Relaxed structures from a DFT study of these cases:
- (cyclopentadienyl)tris(dimethylamido)hafnium adsorbed on a full inhibitor layer of butylamine (bound by BuNH2 → C4H10N* + ½ H2; 2.5 per nm²) on bare Ru(0001)
- the reaction HfCp(NMe2)3 → C11H22HfN3* + H* (by C-H scission; HfCp(NMe2)3 = (cyclopentadienyl)tris(dimethylamido)hafnium) at a full inhibitor layer of butylamine (bound by BuNH2 → C4H10N* + ½ H2; 2.5 per nm²) on bare Ru(0001)
- the reaction [C4H9N]H* + HfCp(NMe2)3 → [C4H9N]Hf(C5H5)(NMe2)2* + HNMe2 (HfCp(NMe2)3 = (cyclopentadienyl)tris(dimethylamido)hafnium) at a full inhibitor layer of butylamine (bound by BuNH2 → C4H10N* + ½ H2; 2.5 per nm²) on bare Ru(0001)
- the reaction HfCp(NMe2)3 → Hf(C5H5)(NMe2)2* + NMe2* (HfCp(NMe2)3 = (cyclopentadienyl)tris(dimethylamido)hafnium) at a full inhibitor layer of butylamine (bound by BuNH2 → C4H10N* + ½ H2; 2.5 per nm²) on bare Ru(0001)
- (cyclopentadienyl)tris(dimethylamido)hafnium adsorbed on a full inhibitor layer of butylamine (bound by BuNH2 → C4H10N* + ½ H2; 2.5 per nm²), less one molecule per cell, on bare Ru(0001)
- the reaction HfCp(NMe2)3 → C11H22HfN3* + H* (by C-H scission; HfCp(NMe2)3 = (cyclopentadienyl)tris(dimethylamido)hafnium) at a full inhibitor layer of butylamine (bound by BuNH2 → C4H10N* + ½ H2; 2.5 per nm²), less one molecule per cell, on bare Ru(0001)

They can include metastable forms and reference structures, such as a clean host or a free molecule. Learned potentials proposed many of the starting structures, and made any amorphous part.

A slab (C16H40N4Ru100), relaxed in r2SCAN+rVV10 with the first 50 atoms held:
160
Lattice="13.485 0 0 -6.7425 11.6784 0 0 0 25" pbc="T T F"
Ru 0 1.557 6
Ru 2.697 1.557 6
Ru 5.394 1.557 6
Ru 8.091 1.557 6
Ru 10.788 1.557 6
Ru -1.349 3.893 6
Ru 1.348 3.893 6
Ru 4.045 3.893 6
Ru 6.742 3.893 6
Ru 9.439 3.893 6
Ru -2.697 6.229 6
Ru 0 6.229 6
Ru 2.697 6.229 6
Ru 5.394 6.229 6
Ru 8.091 6.229 6
Ru -4.046 8.564 6
Ru -1.349 8.564 6
Ru 1.348 8.564 6
Ru 4.045 8.564 6
Ru 6.742 8.564 6
Ru -5.394 10.9 6
Ru -2.697 10.9 6
Ru 0 10.9 6
Ru 2.697 10.9 6
Ru 5.394 10.9 6
Ru 1.348 0.779 8.126
Ru 4.045 0.779 8.126
Ru 6.742 0.779 8.126
Ru 9.439 0.779 8.126
Ru 12.136 0.779 8.126
Ru 0 3.114 8.126
Ru 2.697 3.114 8.126
Ru 5.394 3.114 8.126
Ru 8.091 3.114 8.126
Ru 10.788 3.114 8.126
Ru -1.349 5.45 8.126
Ru 1.348 5.45 8.126
Ru 4.045 5.45 8.126
Ru 6.742 5.45 8.126
Ru 9.439 5.45 8.126
Ru -2.697 7.786 8.126
Ru 0 7.786 8.126
Ru 2.697 7.786 8.126
Ru 5.394 7.786 8.126
Ru 8.091 7.786 8.126
Ru -4.046 10.121 8.126
Ru -1.349 10.121 8.126
Ru 1.348 10.121 8.126
Ru 4.045 10.121 8.126
Ru 6.742 10.121 8.126
Ru -0.007 1.555 10.228
Ru 10.8 1.559 10.246
Ru -1.348 3.898 10.231
Ru 1.346 3.879 10.244
Ru 4.044 3.897 10.242
Ru 6.742 3.9 10.235
Ru 5.39 6.235 10.248
Ru 8.083 6.222 10.25
Ru -4.05 8.56 10.241
Ru 1.362 8.563 10.245
Ru -2.693 10.895 10.24
Ru 2.693 10.9 10.249
Ru 2.695 1.555 10.263
Ru 5.391 1.555 10.251
Ru 8.084 1.564 10.259
Ru 9.431 3.893 10.251
Ru -2.694 6.228 10.26
Ru -0.001 6.224 10.253
Ru 2.696 6.234 10.26
Ru -1.35 8.564 10.267
Ru 4.049 8.568 10.253
Ru 6.74 8.556 10.254
Ru -5.394 10.904 10.251
Ru -0.009 10.898 10.261
Ru 5.401 10.912 10.254
Ru 1.361 0.801 12.29
Ru 4.004 0.791 12.296
Ru 9.417 0.82 12.278
Ru -0.03 3.077 12.289
Ru 2.706 3.082 12.292
Ru 5.355 3.135 12.285
Ru 8.094 3.111 12.28
Ru 10.818 3.131 12.283
Ru -1.361 5.436 12.284
Ru 1.34 5.39 12.312
Ru 4.059 5.438 12.289
Ru 9.443 5.451 12.348
Ru -2.7 7.786 12.298
Ru 0.014 7.783 12.308
Ru 5.37 7.764 12.288
Ru 8.091 7.798 12.286
Ru -4.043 10.122 12.281
Ru 1.367 10.132 12.28
Ru 4.057 10.128 12.308
Ru 6.774 10.116 12.345
Ru 6.727 0.776 12.351
Ru 12.088 0.754 12.361
Ru 6.733 5.451 12.384
Ru 2.661 7.766 12.387
Ru -1.362 10.115 12.36
C 11.543 0.053 14.339
H 4.225 10.755 14.311
C 1.84 7.691 14.41
H 0.713 7.805 14.353
N 6.612 0.646 14.528
H 9.767 1.291 14.453
N 1.245 5.309 14.478
N 9.322 5.546 14.531
C -1.252 10.132 14.523
N 6.737 10.225 14.531
C 6.849 5.474 14.558
H -2.444 8.337 14.626
H 0.258 5.42 14.701
H 8.105 7.229 14.678
H 7.486 0.224 14.834
H 4.551 0.391 14.78
H 5.79 3.626 14.765
H 1.521 4.378 14.778
H -3.329 6.033 14.848
H 6.261 9.38 14.835
H -0.27 9.702 14.775
H 2.248 9.777 14.812
H -5.783 10.157 14.84
H 6.599 1.595 14.891
H 7.534 3.442 14.868
H 9.395 4.587 14.862
H 5.987 6.08 14.871
H 0.029 0.573 15.046
C 8.094 6.188 15.048
H 4.393 8.369 14.99
C 10.64 1.035 15.091
H 3.097 6.05 15.05
C 2.049 6.358 15.116
H -3.286 9.781 15.143
C 6.074 11.411 15.113
C -1.266 11.546 15.07
H 11.175 1.989 15.191
C 6.696 4.09 15.192
C -2.313 9.271 15.205
C 2.315 8.815 15.339
C 3.741 8.599 15.843
H 8.146 6.241 16.149
H 1.785 6.432 16.188
H 1.643 8.889 16.211
H 5.873 11.217 16.179
H -1.214 11.565 16.173
C 10.091 0.588 16.448
H 4.124 9.482 16.36
H 2.76 11.351 16.356
H 3.797 7.76 16.54
C -1.995 8.883 16.65
C 6.584 4.069 16.719
H -1.058 8.321 16.694
H 9.44 1.362 16.866
H 5.768 4.717 17.05
H 6.378 3.06 17.089
H -2.784 8.256 17.075
H 10.881 0.403 17.178
H 7.499 4.412 17.206
H -1.887 9.757 17.296

A slab (C16H40N4Ru100), relaxed in r2SCAN+rVV10 with the first 50 atoms held:
160
Lattice="13.485 0 0 -6.7425 11.6784 0 0 0 25" pbc="T T F"
Ru 0 1.557 6
Ru 2.697 1.557 6
Ru 5.394 1.557 6
Ru 8.091 1.557 6
Ru 10.788 1.557 6
Ru -1.349 3.893 6
Ru 1.348 3.893 6
Ru 4.045 3.893 6
Ru 6.742 3.893 6
Ru 9.439 3.893 6
Ru -2.697 6.229 6
Ru 0 6.229 6
Ru 2.697 6.229 6
Ru 5.394 6.229 6
Ru 8.091 6.229 6
Ru -4.046 8.564 6
Ru -1.349 8.564 6
Ru 1.348 8.564 6
Ru 4.045 8.564 6
Ru 6.742 8.564 6
Ru -5.394 10.9 6
Ru -2.697 10.9 6
Ru 0 10.9 6
Ru 2.697 10.9 6
Ru 5.394 10.9 6
Ru 1.348 0.779 8.126
Ru 4.045 0.779 8.126
Ru 6.742 0.779 8.126
Ru 9.439 0.779 8.126
Ru 12.136 0.779 8.126
Ru 0 3.114 8.126
Ru 2.697 3.114 8.126
Ru 5.394 3.114 8.126
Ru 8.091 3.114 8.126
Ru 10.788 3.114 8.126
Ru -1.349 5.45 8.126
Ru 1.348 5.45 8.126
Ru 4.045 5.45 8.126
Ru 6.742 5.45 8.126
Ru 9.439 5.45 8.126
Ru -2.697 7.786 8.126
Ru 0 7.786 8.126
Ru 2.697 7.786 8.126
Ru 5.394 7.786 8.126
Ru 8.091 7.786 8.126
Ru -4.046 10.121 8.126
Ru -1.349 10.121 8.126
Ru 1.348 10.121 8.126
Ru 4.045 10.121 8.126
Ru 6.742 10.121 8.126
Ru 10.788 1.554 10.248
Ru -1.348 3.895 10.244
Ru 6.743 3.9 10.232
Ru 2.703 6.226 10.233
Ru 5.393 6.23 10.236
Ru 8.086 6.222 10.249
Ru 1.36 8.551 10.235
Ru 4.042 8.554 10.249
Ru -2.692 10.902 10.24
Ru 2.696 10.914 10.239
Ru -0.006 1.556 10.252
Ru 2.701 1.556 10.261
Ru 5.393 1.553 10.264
Ru 8.093 1.557 10.267
Ru 1.342 3.889 10.254
Ru 4.044 3.897 10.254
Ru 9.432 3.9 10.259
Ru -2.696 6.228 10.256
Ru -0.001 6.223 10.252
Ru -4.045 8.562 10.252
Ru -1.351 8.572 10.257
Ru 6.741 8.564 10.257
Ru -5.398 10.906 10.253
Ru -0.008 10.899 10.276
Ru 5.4 10.916 10.251
Ru 1.348 0.797 12.343
Ru 4.037 0.805 12.294
Ru 9.447 0.798 12.295
Ru 2.719 3.142 12.296
Ru 5.358 3.136 12.285
Ru 8.1 3.103 12.285
Ru 10.794 3.115 12.289
Ru -0.003 3.159 12.294
Ru -1.33 5.445 12.296
Ru 1.349 5.427 12.301
Ru 4.03 5.443 12.291
Ru -0.018 7.747 12.294
Ru -2.688 7.791 12.288
Ru 2.696 7.821 12.348
Ru 5.399 7.797 12.287
Ru 8.08 7.812 12.288
Ru -4.055 10.101 12.295
Ru 1.377 10.084 12.296
Ru 4.08 10.125 12.276
Ru 6.744 10.085 12.286
Ru 6.736 0.78 12.356
Ru 12.124 0.793 12.376
Ru 6.737 5.446 12.373
Ru 9.449 5.464 12.351
Ru -1.391 10.13 12.382
H 1.596 9.656 14.148
H 0.255 7.669 14.33
C 2.193 8.669 14.266
N 6.636 0.667 14.531
C 12.253 0.69 14.545
N 1.216 0.884 14.519
C 6.881 5.408 14.539
N 9.339 5.617 14.528
H 10.825 3.083 14.602
H 2.235 6.078 14.625
H 4.833 7.68 14.632
H -4.165 9.979 14.581
H 3.85 9.995 14.596
C -1.311 10.214 14.553
H 7.68 3.393 14.7
H 8.022 7.239 14.661
H -0.306 9.818 14.731
H 5.709 11.298 14.725
H 7.489 0.191 14.819
H 4.574 0.534 14.774
H 10.11 0.628 14.808
H 2.022 1.421 14.826
H -0.06 2.507 14.799
H 5.923 3.517 14.763
H -3.345 6.169 14.824
H 6.685 1.614 14.894
H 9.47 4.685 14.911
H 5.982 5.925 14.889
H -2.295 8.336 14.904
H -5.401 11.611 14.855
C 8.074 6.201 15.03
C 1.182 7.783 14.993
C -0.031 1.442 15.079
C 6.849 3.998 15.124
C 3.355 9.165 15.14
C -1.279 11.634 15.078
C 10.987 1.046 15.332
N 1.721 6.513 15.398
C -2.252 9.331 15.374
C 4.417 8.156 15.535
C 10.765 2.532 15.559
C -3.662 9.861 15.559
H 0.987 5.874 15.682
H 0.78 8.289 15.888
H 9.781 2.719 15.998
H 8.115 6.262 16.131
H 5.242 8.647 16.059
H -4.282 9.173 16.14
H 2.946 9.635 16.051
H -3.664 10.83 16.068
H 0.015 1.397 16.183
H 11.52 2.969 16.217
H 4.007 7.362 16.159
H -1.242 11.656 16.184
H 11.011 0.547 16.315
H -1.814 9.175 16.374
C 6.888 3.911 16.653
H 6.743 2.883 17
H 7.84 4.258 17.062
H 6.095 4.525 17.088

A slab (C27H63HfN7Ru100), relaxed in r2SCAN+rVV10 with the first 50 atoms held:
198
Lattice="13.485 0 0 -6.7425 11.6784 0 0 0 30" pbc="T T F"
Ru 0 1.557 6
Ru 2.697 1.557 6
Ru 5.394 1.557 6
Ru 8.091 1.557 6
Ru 10.788 1.557 6
Ru -1.349 3.893 6
Ru 1.348 3.893 6
Ru 4.045 3.893 6
Ru 6.742 3.893 6
Ru 9.439 3.893 6
Ru -2.697 6.229 6
Ru 0 6.229 6
Ru 2.697 6.229 6
Ru 5.394 6.229 6
Ru 8.091 6.229 6
Ru -4.046 8.564 6
Ru -1.349 8.564 6
Ru 1.348 8.564 6
Ru 4.045 8.564 6
Ru 6.742 8.564 6
Ru -5.394 10.9 6
Ru -2.697 10.9 6
Ru 0 10.9 6
Ru 2.697 10.9 6
Ru 5.394 10.9 6
Ru 1.348 0.779 8.126
Ru 4.045 0.779 8.126
Ru 6.742 0.779 8.126
Ru 9.439 0.779 8.126
Ru 12.136 0.779 8.126
Ru 0 3.114 8.126
Ru 2.697 3.114 8.126
Ru 5.394 3.114 8.126
Ru 8.091 3.114 8.126
Ru 10.788 3.114 8.126
Ru -1.349 5.45 8.126
Ru 1.348 5.45 8.126
Ru 4.045 5.45 8.126
Ru 6.742 5.45 8.126
Ru 9.439 5.45 8.126
Ru -2.697 7.786 8.126
Ru 0 7.786 8.126
Ru 2.697 7.786 8.126
Ru 5.394 7.786 8.126
Ru 8.091 7.786 8.126
Ru -4.046 10.121 8.126
Ru -1.349 10.121 8.126
Ru 1.348 10.121 8.126
Ru 4.045 10.121 8.126
Ru 6.742 10.121 8.126
Ru 10.79 1.552 10.243
Ru -1.345 3.887 10.242
Ru 4.044 3.884 10.233
Ru 6.745 3.896 10.248
Ru 2.691 6.237 10.234
Ru 5.402 6.231 10.246
Ru 8.087 6.219 10.246
Ru -4.046 8.559 10.245
Ru -1.353 8.576 10.249
Ru 1.361 8.554 10.242
Ru -5.396 10.903 10.248
Ru -2.695 10.902 10.234
Ru 2.698 10.907 10.238
Ru -0.009 1.555 10.256
Ru 2.691 1.567 10.255
Ru 5.402 1.56 10.263
Ru 8.089 1.56 10.267
Ru 1.341 3.884 10.25
Ru 9.437 3.895 10.26
Ru -2.692 6.227 10.252
Ru 0.008 6.229 10.257
Ru 4.036 8.55 10.254
Ru 6.743 8.565 10.254
Ru -0.012 10.9 10.268
Ru 5.396 10.915 10.253
Ru 4.046 0.734 12.263
Ru 1.347 0.768 12.335
Ru 9.452 0.787 12.282
Ru 2.742 3.132 12.346
Ru 5.329 3.139 12.333
Ru 8.101 3.096 12.289
Ru 10.804 3.112 12.288
Ru 0.01 3.156 12.301
Ru -1.309 5.449 12.301
Ru 1.327 5.459 12.299
Ru 4.03 5.49 12.259
Ru 9.47 5.465 12.328
Ru -0.012 7.739 12.276
Ru -2.665 7.79 12.279
Ru 5.416 7.797 12.28
Ru 8.077 7.812 12.287
Ru -4.044 10.088 12.285
Ru 1.365 10.117 12.263
Ru 4.06 10.119 12.286
Ru 6.766 10.087 12.271
Ru 6.756 0.76 12.363
Ru 12.115 0.793 12.399
Ru 6.785 5.448 12.384
Ru 2.678 7.827 12.441
Ru -1.361 10.118 12.396
N 4.018 3.245 14.072
H 4.204 5.399 14.241
H 4.161 10.017 14.376
N 6.954 0.494 14.549
N 1.171 0.632 14.499
H 3.943 1.204 14.542
H 10.378 2.978 14.503
N 9.478 5.73 14.486
H 5.283 7.686 14.547
C 2.593 8.501 14.535
H -0.097 9.368 14.525
C -1.018 9.974 14.548
H 7.916 0.157 14.587
C 12.233 0.712 14.579
C 7.065 5.391 14.558
H 8.1 7.298 14.599
H 1.798 9.271 14.578
H 8.075 3.463 14.686
H -3.222 6.35 14.666
H -3.802 10.194 14.66
H -5.664 11.314 14.69
H 0.112 2.397 14.793
H 6.346 3.402 14.845
C 3.927 4.485 14.818
H 0.555 6.435 14.828
H -2.221 8.23 14.846
H 5.61 11.312 14.762
H 2.042 0.931 14.919
H 9.691 4.837 14.922
H 6.96 1.415 14.981
C 3.967 2.18 15.049
H 6.158 5.835 14.975
C 8.21 6.275 14.999
H 10.138 0.651 15.074
C 0.026 1.34 15.089
C 3.836 9.216 15.077
C 7.214 3.987 15.154
H 2.91 4.63 15.188
C -0.68 11.253 15.289
C 11.048 1.153 15.435
H 2.772 6.523 15.415
H 0.21 7.892 15.414
C 5.023 8.331 15.404
C -2.041 9.182 15.372
H 5.148 0.117 15.499
C 10.796 2.651 15.474
H -1.773 3.226 15.631
N 0.766 7.059 15.636
C 2.214 7.443 15.567
H 5.913 8.917 15.643
C -3.375 9.867 15.622
H 4.846 2.201 15.716
H 3.082 2.276 15.702
H 4.627 4.49 15.67
H 1.14 3.992 15.996
H 3.565 9.788 15.986
H 8.264 6.379 16.1
H -4.097 9.188 16.084
H 0.088 1.295 16.196
H 4.814 7.665 16.25
H 10.069 2.918 16.25
H -3.28 10.745 16.269
H -0.222 11.03 16.273
H -1.617 8.91 16.358
H 11.207 0.799 16.471
H -2.051 5.656 16.589
H 2.487 7.811 16.571
C 7.361 3.919 16.679
H -3.186 6.972 16.879
H 7.365 2.884 17.035
H 8.285 4.385 17.032
C 1.112 4.194 17.059
H 6.53 4.437 17.169
C -2.508 6.268 17.377
H 3.182 4.88 17.532
H -0.999 3.695 17.571
H 0.112 9.02 17.622
H 1.768 9.643 17.695
Hf 0.414 6.48 17.784
C -0.027 4.041 17.889
C 2.179 4.659 17.867
H -3.116 5.603 18.01
N -1.502 6.986 18.135
C 0.983 9.144 18.283
H -2.71 8.648 18.6
N 1.441 7.864 18.817
H 3.425 8.517 19.048
C -2.102 7.88 19.101
H 0.665 9.825 19.083
C 0.326 4.433 19.199
C 1.69 4.814 19.184
C 2.618 8.048 19.63
H -1.335 8.379 19.693
H -2.764 7.337 19.79
H 2.255 5.148 20.039
H 2.986 7.098 20.009
H -0.33 4.443 20.057
H 2.412 8.704 20.487

A slab (C27H63HfN7Ru100), relaxed in r2SCAN+rVV10 with the first 50 atoms held:
198
Lattice="13.485 0 0 -6.7425 11.6784 0 0 0 30" pbc="T T F"
Ru 0 1.557 6
Ru 2.697 1.557 6
Ru 5.394 1.557 6
Ru 8.091 1.557 6
Ru 10.788 1.557 6
Ru -1.349 3.893 6
Ru 1.348 3.893 6
Ru 4.045 3.893 6
Ru 6.742 3.893 6
Ru 9.439 3.893 6
Ru -2.697 6.229 6
Ru 0 6.229 6
Ru 2.697 6.229 6
Ru 5.394 6.229 6
Ru 8.091 6.229 6
Ru -4.046 8.564 6
Ru -1.349 8.564 6
Ru 1.348 8.564 6
Ru 4.045 8.564 6
Ru 6.742 8.564 6
Ru -5.394 10.9 6
Ru -2.697 10.9 6
Ru 0 10.9 6
Ru 2.697 10.9 6
Ru 5.394 10.9 6
Ru 1.348 0.779 8.126
Ru 4.045 0.779 8.126
Ru 6.742 0.779 8.126
Ru 9.439 0.779 8.126
Ru 12.136 0.779 8.126
Ru 0 3.114 8.126
Ru 2.697 3.114 8.126
Ru 5.394 3.114 8.126
Ru 8.091 3.114 8.126
Ru 10.788 3.114 8.126
Ru -1.349 5.45 8.126
Ru 1.348 5.45 8.126
Ru 4.045 5.45 8.126
Ru 6.742 5.45 8.126
Ru 9.439 5.45 8.126
Ru -2.697 7.786 8.126
Ru 0 7.786 8.126
Ru 2.697 7.786 8.126
Ru 5.394 7.786 8.126
Ru 8.091 7.786 8.126
Ru -4.046 10.121 8.126
Ru -1.349 10.121 8.126
Ru 1.348 10.121 8.126
Ru 4.045 10.121 8.126
Ru 6.742 10.121 8.126
Ru 10.791 1.553 10.24
Ru -1.345 3.885 10.242
Ru 4.041 3.882 10.24
Ru 6.744 3.894 10.248
Ru 2.697 6.237 10.246
Ru 5.401 6.231 10.244
Ru 8.088 6.219 10.249
Ru -4.048 8.56 10.245
Ru 1.359 8.559 10.245
Ru 4.042 8.559 10.248
Ru -5.39 10.902 10.247
Ru -2.691 10.895 10.237
Ru 2.703 10.902 10.235
Ru 5.393 10.915 10.249
Ru -0.007 1.554 10.255
Ru 2.689 1.568 10.259
Ru 5.4 1.559 10.253
Ru 8.094 1.562 10.263
Ru 1.341 3.881 10.259
Ru 9.439 3.897 10.261
Ru -2.689 6.226 10.252
Ru 0.005 6.229 10.251
Ru -1.352 8.573 10.254
Ru 6.742 8.56 10.26
Ru -0.012 10.898 10.259
Ru 4.039 0.729 12.258
Ru 1.342 0.756 12.339
Ru 6.767 0.772 12.338
Ru 9.455 0.773 12.281
Ru 0.002 3.144 12.307
Ru 5.326 3.13 12.333
Ru 8.109 3.104 12.289
Ru 10.808 3.111 12.288
Ru -1.307 5.446 12.304
Ru 1.327 5.442 12.29
Ru 4.046 5.483 12.265
Ru 9.481 5.47 12.332
Ru -2.671 7.797 12.283
Ru -0.016 7.75 12.273
Ru 5.399 7.804 12.288
Ru 8.074 7.809 12.292
Ru -4.044 10.086 12.284
Ru 1.376 10.129 12.265
Ru 4.047 10.113 12.288
Ru 6.755 10.077 12.276
Ru 12.108 0.773 12.389
Ru 2.745 3.126 12.366
Ru 6.785 5.446 12.383
Ru 2.676 7.799 12.413
Ru -1.343 10.115 12.411
N 4.034 3.194 14.103
H 4.088 5.347 14.315
N 1.145 0.517 14.501
N 6.832 0.668 14.509
H 4.002 1.134 14.548
H 10.328 2.847 14.518
C 7.085 5.374 14.549
N 9.499 5.721 14.502
H 1.447 8.71 14.55
C 12.185 0.558 14.557
H 8.107 3.456 14.637
H 1.871 5.865 14.637
H 8.11 7.284 14.601
C 2.301 8.022 14.568
C -1.042 10.108 14.597
H -5.642 11.185 14.642
H -3.202 6.332 14.715
H 5.152 7.696 14.668
H -0.707 9.071 14.74
H 1.076 10.555 14.712
H 5.527 11.144 14.692
H 7.671 1.172 14.786
H 6.383 3.373 14.817
H 3.639 9.676 14.839
H 2.002 0.834 14.939
H 6.042 1.179 14.883
H 0.042 2.227 14.896
C 3.985 4.408 14.899
H 9.7 4.817 14.92
H -0.187 6.339 14.918
H -3.228 8.449 14.862
H 10.081 0.504 15.003
H 6.173 5.813 14.957
C 8.222 6.261 15.001
H -3.039 10.902 14.958
C -0.028 1.154 15.121
C 3.965 2.108 15.057
C 7.246 3.965 15.123
C 0.117 10.975 15.052
C 1.802 6.76 15.269
C 10.986 0.99 15.4
H 3.036 4.47 15.433
C 3.392 8.744 15.369
C 10.745 2.49 15.478
C -2.298 10.279 15.47
H 11.664 3.056 15.644
H 4.797 4.431 15.64
H 0.032 7.774 15.62
C 4.673 7.971 15.622
H 3.043 2.162 15.66
N 0.347 6.8 15.684
H 4.789 2.159 15.794
C -2.967 8.954 15.803
H 1.19 3.762 16.086
H 8.26 6.365 16.101
H 0.021 1.032 16.222
H 2.397 6.565 16.174
H 4.499 7.044 16.179
H 5.396 8.569 16.185
H 0.165 11.034 16.158
H 10.023 2.742 16.264
H 2.985 9.062 16.347
H 11.117 0.602 16.427
H -2.299 8.302 16.38
H -3.894 9.086 16.37
H -2.04 10.803 16.408
C 7.414 3.874 16.645
H 7.412 2.833 16.983
H 8.347 4.327 16.993
H -2.403 5.167 17.039
C 1.079 3.963 17.143
H 6.595 4.393 17.154
H -3.561 6.447 17.387
H -1.013 3.299 17.525
H 1.408 9.503 17.581
H 3.057 4.8 17.741
H -0.215 8.814 17.722
C -2.767 5.833 17.83
Hf 0.192 6.2 17.823
C -0.095 3.722 17.902
C 2.054 4.506 18.014
C 0.745 8.935 18.246
N -1.7 6.669 18.352
H 10.265 5.207 18.614
N 1.334 7.647 18.608
H 3.3 8.391 18.596
H -2.908 8.319 18.872
H 0.541 9.548 19.135
C 0.142 4.139 19.229
C 2.618 7.823 19.244
C 1.469 4.633 19.297
C -2.204 7.609 19.331
H 3.081 6.86 19.455
H -1.389 8.177 19.781
H -0.566 4.102 20.043
H -2.739 7.09 20.138
H 1.948 5.026 20.18
H 2.523 8.377 20.189

A slab (C16H40N4Ru100), relaxed in r2SCAN+rVV10 with the first 50 atoms held:
160
Lattice="13.485 0 0 -6.7425 11.6784 0 0 0 25" pbc="T T F"
Ru 0 1.557 6
Ru 2.697 1.557 6
Ru 5.394 1.557 6
Ru 8.091 1.557 6
Ru 10.788 1.557 6
Ru -1.349 3.893 6
Ru 1.348 3.893 6
Ru 4.045 3.893 6
Ru 6.742 3.893 6
Ru 9.439 3.893 6
Ru -2.697 6.229 6
Ru 0 6.229 6
Ru 2.697 6.229 6
Ru 5.394 6.229 6
Ru 8.091 6.229 6
Ru -4.046 8.564 6
Ru -1.349 8.564 6
Ru 1.348 8.564 6
Ru 4.045 8.564 6
Ru 6.742 8.564 6
Ru -5.394 10.9 6
Ru -2.697 10.9 6
Ru 0 10.9 6
Ru 2.697 10.9 6
Ru 5.394 10.9 6
Ru 1.348 0.779 8.126
Ru 4.045 0.779 8.126
Ru 6.742 0.779 8.126
Ru 9.439 0.779 8.126
Ru 12.136 0.779 8.126
Ru 0 3.114 8.126
Ru 2.697 3.114 8.126
Ru 5.394 3.114 8.126
Ru 8.091 3.114 8.126
Ru 10.788 3.114 8.126
Ru -1.349 5.45 8.126
Ru 1.348 5.45 8.126
Ru 4.045 5.45 8.126
Ru 6.742 5.45 8.126
Ru 9.439 5.45 8.126
Ru -2.697 7.786 8.126
Ru 0 7.786 8.126
Ru 2.697 7.786 8.126
Ru 5.394 7.786 8.126
Ru 8.091 7.786 8.126
Ru -4.046 10.121 8.126
Ru -1.349 10.121 8.126
Ru 1.348 10.121 8.126
Ru 4.045 10.121 8.126
Ru 6.742 10.121 8.126
Ru 10.79 1.554 10.244
Ru -1.345 3.892 10.238
Ru 6.747 3.899 10.234
Ru 5.395 6.231 10.245
Ru -4.047 8.564 10.247
Ru -1.352 8.571 10.249
Ru 1.352 8.561 10.228
Ru 4.042 8.561 10.248
Ru -5.392 10.901 10.25
Ru -2.698 10.901 10.228
Ru 2.696 10.903 10.244
Ru -0.007 1.554 10.256
Ru 2.702 1.557 10.259
Ru 5.397 1.553 10.258
Ru 8.093 1.559 10.265
Ru 1.343 3.885 10.252
Ru 4.044 3.895 10.253
Ru 9.435 3.896 10.259
Ru -2.693 6.225 10.263
Ru 0.003 6.225 10.255
Ru 2.694 6.236 10.25
Ru 8.089 6.219 10.251
Ru 6.745 8.558 10.263
Ru -0.008 10.9 10.255
Ru 5.394 10.916 10.251
Ru 1.356 0.781 12.342
Ru 4.038 0.794 12.292
Ru 9.447 0.782 12.294
Ru -0.016 3.137 12.295
Ru 2.723 3.105 12.285
Ru 5.366 3.125 12.289
Ru 8.104 3.099 12.286
Ru 10.802 3.11 12.292
Ru -1.332 5.446 12.296
Ru 4.059 5.421 12.282
Ru 9.455 5.454 12.348
Ru -2.671 7.791 12.291
Ru -0.017 7.777 12.27
Ru 5.409 7.795 12.282
Ru 8.086 7.814 12.296
Ru -4.052 10.104 12.284
Ru 1.377 10.114 12.272
Ru 4.041 10.117 12.292
Ru 6.753 10.085 12.281
Ru 6.746 0.763 12.351
Ru 12.126 0.782 12.384
Ru 1.359 5.441 12.355
Ru 6.746 5.444 12.383
Ru 2.706 7.796 12.36
Ru -1.355 10.116 12.357
N 6.694 0.586 14.529
C 12.274 0.573 14.549
N 1.243 0.741 14.522
N 1.522 5.6 14.53
N 9.359 5.578 14.526
C 2.741 7.745 14.526
C -1.193 10.075 14.513
C 6.895 5.434 14.553
H -2.397 8.294 14.61
H 10.841 2.96 14.65
H 3.595 5.762 14.73
H 8.09 7.231 14.681
H 3.907 9.539 14.662
H -0.213 9.608 14.727
H 5.707 11.17 14.69
H 7.582 0.152 14.778
H 4.649 0.33 14.847
H 10.142 0.498 14.845
H 7.638 3.406 14.759
H 5.889 3.559 14.779
H -3.307 6.102 14.827
H 0.665 6.063 14.829
H 4.869 8.075 14.773
H -5.387 11.441 14.783
H 2.063 1.241 14.853
H 6.704 1.524 14.919
H -0.021 2.355 14.877
H 1.49 4.649 14.887
H 9.466 4.635 14.89
H 6.016 5.996 14.895
H 1.815 8.249 14.853
C 8.114 6.19 15.042
C 0.004 1.281 15.114
C 2.699 6.324 15.052
C 3.916 8.526 15.105
H -3.234 9.738 15.13
C -1.162 11.475 15.096
C 6.811 4.031 15.157
C -2.262 9.226 15.194
C 11.02 0.919 15.36
C 10.794 2.404 15.603
H 9.814 2.586 16.055
H 8.165 6.24 16.144
H 0.05 1.185 16.216
H 2.68 6.289 16.154
H -1.068 11.467 16.196
H 11.064 0.414 16.339
H 11.554 2.836 16.26
C 3.937 8.681 16.627
C -1.957 8.827 16.639
C 6.813 3.962 16.687
H -1.011 8.277 16.69
H 4.741 9.355 16.936
H 6.629 2.943 17.04
H -2.742 8.184 17.046
H 2.992 9.099 16.986
H 7.765 4.284 17.114
H 6.03 4.604 17.099
H 4.097 7.727 17.134
H -1.87 9.693 17.297
